Relaxed structures: P6/mmm ScB2(10-11) on P63/mmc AlTi4N3(0001)

5 cells of ScB2(10-11) on 9 of AlTi4N3(0001), with [4-51-3] along [11-20]; the film is strained by +0.2% and −1.5% in the plane and +0.2% along its normal. The learned potential PET-MAD placed the film on the substrate, for up to three pairs of terminations. DFT then relaxed up to 6 Å on each side of the interface, with the rest of the substrate held and the rest of the film rigid, and the same atoms of each slab alone.

The interface (9 Al, 60 B, 27 N, 30 Sc and 36 Ti atoms), relaxed in r2SCAN+rVV10:
162
Lattice="8.9354 0 0 -4.4677 7.7383 0 0 0 35.84" pbc="T T F"
Al 1.485 0.855 6.608
Al 4.464 0.855 6.608
Al 7.442 0.855 6.608
Al -0.004 3.435 6.608
Al 2.974 3.435 6.608
Al 5.953 3.435 6.608
Al -1.493 6.014 6.608
Al 1.485 6.014 6.608
Al 4.464 6.014 6.608
Ti 1.485 2.578 8.829
Ti 4.463 2.578 8.829
Ti 7.442 2.578 8.829
Ti -0.004 5.157 8.829
Ti 2.974 5.157 8.829
Ti 5.953 5.157 8.829
Ti -1.494 7.737 8.829
Ti 1.485 7.737 8.829
Ti 4.463 7.737 8.829
N -0.004 1.719 9.982
N 2.975 1.719 9.982
N 5.953 1.719 9.982
N -1.493 4.298 9.982
N 1.486 4.298 9.982
N 4.464 4.298 9.982
N -2.982 6.878 9.982
N -0.004 6.878 9.982
N 2.975 6.878 9.982
Ti 1.482 0.859 11.177
Ti 4.461 0.859 11.177
Ti 7.439 0.859 11.177
Ti -0.007 3.438 11.177
Ti 2.972 3.438 11.177
Ti 5.95 3.438 11.177
Ti -1.496 6.018 11.177
Ti 1.482 6.018 11.177
Ti 4.461 6.018 11.177
N 2.974 0 12.415
N 8.927 0 12.416
N 1.476 2.584 12.416
N 4.463 2.576 12.414
N 7.429 2.574 12.417
N -0.006 5.169 12.418
N 2.969 5.161 12.42
N 5.949 5.156 12.414
N 1.484 7.728 12.427
Ti -0.027 1.741 13.671
Ti 2.96 1.706 13.663
Ti 5.959 1.703 13.704
Ti -1.49 4.267 13.664
Ti 1.508 4.306 13.683
Ti 4.448 4.301 13.666
Ti -2.958 6.871 13.675
Ti -0.016 6.899 13.696
Ti 2.96 6.869 13.704
N 1.48 0.848 14.825
N 4.449 0.843 14.9
N 7.415 0.847 14.919
N 5.96 3.4 14.881
N -0.015 3.473 14.864
N 2.931 3.452 14.896
N -1.504 6.044 14.875
N 1.525 6.013 14.904
N 4.493 6.01 14.869
Ti 4.418 2.608 15.927
Ti 0.001 5.235 15.936
Ti -4.426 7.731 15.935
Ti 1.385 2.537 15.959
Ti 5.975 5.071 15.964
Ti 7.445 2.577 16.11
Ti 1.443 7.652 16.136
Ti 2.917 0.086 16.163
Ti 3.113 5.145 16.175
B 1.154 0.804 17.925
B 4.628 3.982 17.883
B -0.591 6.989 18.005
B 1.936 5.5 18.069
B 7.269 2.214 18.242
Sc 2.373 2.966 18.45
Sc 5.022 1.411 18.469
B 0.046 2.044 18.549
B 6.261 3.615 18.55
Sc -0.376 4.447 18.46
Sc -3.03 6.098 18.453
Sc 3.218 7.597 18.471
B 2.713 0.45 18.692
B 3.544 5.127 18.702
B 0.94 6.726 18.736
B 3.266 1.449 20.163
B 0.59 3.022 20.162
B -2.099 4.573 20.155
B 4.139 6.107 20.164
B 1.468 7.651 20.219
Sc 0.95 0.544 20.495
Sc 4.514 3.649 20.496
Sc 1.829 5.186 20.525
Sc -0.843 6.732 20.52
Sc 7.19 2.089 20.553
B 4.872 1.167 20.91
B 2.196 2.707 20.881
B -0.492 4.253 20.888
B -3.174 5.807 20.882
B 3.085 7.354 20.913
B 8.108 0.562 22.334
B 5.414 2.12 22.336
B 2.745 3.661 22.323
B 0.059 5.21 22.324
B -2.622 6.759 22.324
Sc 3.1 1.19 22.673
Sc 0.424 2.732 22.667
Sc -2.267 4.287 22.668
Sc 3.995 5.833 22.674
Sc 1.314 7.384 22.682
B 0.785 0.274 23.038
B 7.04 1.822 23.038
B 4.359 3.37 23.038
B 1.679 4.918 23.038
B -1.002 6.465 23.038
B 1.341 1.238 24.48
B -1.339 2.785 24.48
B 4.916 4.333 24.48
B 2.235 5.881 24.48
B -0.446 7.428 24.48
Sc 7.951 0.309 24.834
Sc 5.271 1.857 24.834
Sc 2.59 3.405 24.834
Sc -0.091 4.952 24.834
Sc -2.771 6.5 24.834
B 2.956 0.938 25.185
B 0.275 2.486 25.185
B 6.53 4.033 25.185
B 3.85 5.581 25.185
B 1.169 7.129 25.185
B 6.183 0.339 26.645
B 3.502 1.887 26.645
B 0.822 3.435 26.645
B -1.859 4.982 26.645
B 4.396 6.53 26.645
Sc 1.18 0.962 26.937
Sc 7.435 2.51 26.937
Sc 4.754 4.057 26.937
Sc 2.073 5.605 26.937
Sc -0.607 7.153 26.937
B 7.788 0.021 27.351
B 5.107 1.568 27.351
B 2.426 3.116 27.351
B -0.254 4.664 27.351
B -2.935 6.211 27.351
B -0.559 1.041 28.829
B 5.696 2.589 28.829
B 3.015 4.136 28.829
B 0.335 5.684 28.829
B -2.346 7.232 28.829
Sc 6.041 0.096 29.192
Sc 3.36 1.644 29.192
Sc 0.679 3.191 29.192
Sc -2.001 4.739 29.192
Sc 4.254 6.287 29.192
B 1.067 0.762 29.288
B 7.322 2.309 29.288
B 4.641 3.857 29.288
B 1.961 5.405 29.288
B -0.72 6.952 29.288

The strained slab of P6/mmm ScB2(10-11) alone (60 B and 30 Sc atoms), relaxed in r2SCAN+rVV10:
90
Lattice="8.9354 0 0 -4.4677 7.7383 0 0 0 25.6" pbc="T T F"
B 1.034 0.73 7.272
B 7.289 2.278 7.271
B 4.608 3.825 7.272
B 1.928 5.373 7.272
B -0.753 6.921 7.272
Sc 4.986 1.385 7.359
Sc 2.305 2.932 7.359
Sc -0.375 4.48 7.359
Sc -3.056 6.027 7.359
Sc 3.199 7.575 7.359
B 2.657 0.447 7.737
B -0.023 1.994 7.737
B 6.232 3.542 7.737
B 3.551 5.089 7.737
B 0.87 6.637 7.737
B 3.247 1.468 9.198
B 0.566 3.016 9.198
B -2.115 4.564 9.198
B 4.14 6.111 9.198
B 1.459 7.659 9.198
Sc 0.91 0.516 9.608
Sc 7.165 2.064 9.608
Sc 4.485 3.612 9.608
Sc 1.804 5.16 9.608
Sc -0.877 6.707 9.608
B 4.851 1.151 9.912
B 2.17 2.698 9.912
B -0.51 4.246 9.912
B -3.191 5.794 9.912
B 3.064 7.341 9.912
B 8.074 0.544 11.365
B 5.393 2.091 11.365
B 2.713 3.639 11.365
B 0.032 5.187 11.365
B -2.648 6.734 11.365
Sc 3.076 1.173 11.704
Sc 0.396 2.721 11.704
Sc -2.285 4.268 11.704
Sc 3.97 5.816 11.704
Sc 1.289 7.364 11.704
B 0.758 0.253 12.081
B 7.013 1.801 12.081
B 4.332 3.348 12.081
B 1.652 4.896 12.081
B -1.029 6.444 12.081
B 1.314 1.216 13.523
B -1.366 2.764 13.523
B 4.889 4.312 13.523
B 2.208 5.859 13.523
B -0.473 7.407 13.523
Sc 7.924 0.288 13.876
Sc 5.244 1.836 13.876
Sc 2.563 3.383 13.876
Sc -0.118 4.931 13.876
Sc -2.798 6.479 13.876
B 2.929 0.917 14.228
B 0.248 2.464 14.228
B 6.503 4.012 14.228
B 3.823 5.56 14.228
B 1.142 7.107 14.228
B 6.156 0.318 15.688
B 3.475 1.866 15.688
B 0.795 3.413 15.688
B -1.886 4.961 15.688
B 4.369 6.509 15.688
Sc 1.153 0.941 15.98
Sc 7.408 2.489 15.98
Sc 4.727 4.036 15.98
Sc 2.046 5.584 15.98
Sc -0.634 7.131 15.98
B 7.761 0 16.394
B 5.08 1.547 16.394
B 2.399 3.095 16.394
B -0.281 4.643 16.394
B -2.962 6.19 16.394
B -0.586 1.02 17.872
B 5.669 2.567 17.872
B 2.988 4.115 17.872
B 0.308 5.663 17.872
B -2.373 7.21 17.872
Sc 6.014 0.075 18.235
Sc 3.333 1.622 18.235
Sc 0.652 3.17 18.235
Sc -2.028 4.718 18.235
Sc 4.227 6.265 18.235
B 1.04 0.74 18.331
B 7.295 2.288 18.331
B 4.614 3.836 18.331
B 1.934 5.383 18.331
B -0.747 6.931 18.331

The interface (9 Al, 60 B, 27 N, 30 Sc and 36 Ti atoms), relaxed in r2SCAN+rVV10:
162
Lattice="8.9354 0 0 -4.4677 7.7383 0 0 0 35.84" pbc="T T F"
Ti 1.491 2.573 6.715
Ti 4.47 2.573 6.715
Ti 7.448 2.573 6.715
Ti 0.002 5.153 6.715
Ti 2.98 5.153 6.715
Ti 5.959 5.153 6.715
Ti -1.487 7.732 6.715
Ti 1.491 7.732 6.715
Ti 4.47 7.732 6.715
N 1.491 0.859 7.849
N 4.469 0.859 7.849
N 7.447 0.859 7.849
N 0.001 3.439 7.849
N 2.98 3.439 7.849
N 5.958 3.439 7.849
N -1.488 6.018 7.849
N 1.491 6.018 7.849
N 4.469 6.018 7.849
Ti 0 1.719 9.08
Ti 2.979 1.719 9.08
Ti 5.958 1.719 9.08
Ti -1.489 4.298 9.08
Ti 1.49 4.298 9.08
Ti 4.468 4.298 9.08
Ti -2.978 6.877 9.08
Ti 0.001 6.877 9.08
Ti 2.979 6.877 9.08
N -1.485 2.578 10.318
N 1.494 2.578 10.318
N 4.472 2.578 10.318
N -2.974 5.158 10.318
N 0.004 5.158 10.318
N 2.983 5.158 10.318
N -4.463 7.737 10.318
N -1.485 7.737 10.318
N 1.493 7.737 10.318
Ti 7.455 0.862 11.547
Ti 4.467 0.845 11.568
Ti 1.49 0.868 11.584
Ti 0.009 3.437 11.553
Ti 2.982 3.436 11.563
Ti 5.952 3.446 11.59
Ti -1.496 6.026 11.603
Ti 1.498 6.014 11.561
Ti 4.486 5.997 11.573
N 1.492 4.315 12.742
N 3.02 6.857 12.728
N -0.021 1.736 12.773
N 2.956 1.703 12.759
N 5.949 1.697 12.76
N -1.499 4.32 12.8
N 4.498 4.286 12.805
N -2.97 6.865 12.804
N 0.003 6.896 12.781
Ti 0.009 0.009 13.896
Ti 4.432 2.507 13.896
Ti 1.432 2.648 13.886
Ti 7.412 2.583 13.879
Ti 3.011 5.122 13.878
Ti 0.006 5.178 13.899
Ti 1.572 7.712 13.887
Ti -1.486 7.736 14.025
Ti -2.973 5.175 14.098
Al 4.836 0.623 16.044
Al -0.271 3.495 15.961
Al 3.208 6.645 15.973
Al 2.571 1.94 16.055
Al 7.279 1.371 16.363
Al 4.872 3.272 16.383
Al 2.037 4.422 16.384
Al -0.914 6.038 16.384
Al -3.243 7.423 16.402
B 0.273 4.582 17.927
B 3.839 7.675 17.929
B 5.622 1.53 17.966
B 2.99 3.06 17.968
B -2.418 6.123 18.043
Sc 0.668 2.108 18.275
Sc -2.031 3.681 18.277
Sc 4.214 5.233 18.285
Sc 1.497 6.788 18.264
Sc 3.302 0.56 18.356
B 7.258 1.213 18.633
B 1.897 4.311 18.642
B -0.785 5.862 18.636
B -3.46 7.402 18.644
B 4.601 2.801 18.65
B 1.553 0.635 20.074
B -1.109 2.179 20.051
B 5.136 3.726 20.072
B 2.448 5.285 20.053
B -0.22 6.818 20.076
Sc 5.5 1.257 20.411
Sc 2.814 2.809 20.414
Sc 0.134 4.339 20.402
Sc -2.55 5.89 20.43
Sc 3.696 7.443 20.402
B 3.177 0.334 20.788
B 0.496 1.887 20.771
B 6.758 3.436 20.766
B 4.071 4.986 20.767
B 1.393 6.53 20.771
B 3.727 1.288 22.222
B 1.048 2.842 22.217
B -1.625 4.386 22.217
B 4.618 5.939 22.218
B 1.945 7.484 22.216
Sc 1.405 0.369 22.57
Sc 7.662 1.915 22.56
Sc 4.984 3.465 22.569
Sc 2.302 5.011 22.56
Sc -0.375 6.556 22.568
B 5.346 0.997 22.93
B 2.665 2.545 22.93
B -0.015 4.093 22.93
B -2.696 5.64 22.93
B 3.559 7.188 22.93
B 8.583 0.413 24.372
B 5.902 1.961 24.372
B 3.222 3.508 24.372
B 0.541 5.056 24.372
B -2.14 6.604 24.372
Sc 3.577 1.032 24.725
Sc 0.896 2.58 24.725
Sc -1.785 4.128 24.725
Sc 4.47 5.675 24.725
Sc 1.79 7.223 24.725
B 1.262 0.113 25.076
B 7.517 1.661 25.076
B 4.836 3.209 25.076
B 2.156 4.756 25.076
B -0.525 6.304 25.076
B 1.808 1.062 26.537
B -0.872 2.61 26.537
B 5.382 4.158 26.537
B 2.702 5.705 26.537
B 0.021 7.253 26.537
Sc 8.421 0.137 26.828
Sc 5.741 1.685 26.828
Sc 3.06 3.233 26.828
Sc 0.38 4.78 26.828
Sc -2.301 6.328 26.828
B 3.413 0.744 27.242
B 0.732 2.291 27.242
B -1.948 3.839 27.242
B 4.306 5.387 27.242
B 1.626 6.934 27.242
B 6.683 0.216 28.72
B 4.002 1.764 28.72
B 1.321 3.312 28.72
B -1.359 4.859 28.72
B 4.896 6.407 28.72
Sc 1.666 0.819 29.084
Sc -1.014 2.367 29.084
Sc 5.24 3.914 29.084
Sc 2.56 5.462 29.084
Sc -0.121 7.01 29.084
B 5.628 1.485 29.179
B 2.947 3.032 29.179
B 0.267 4.58 29.179
B -2.414 6.128 29.179
B 3.841 7.675 29.179
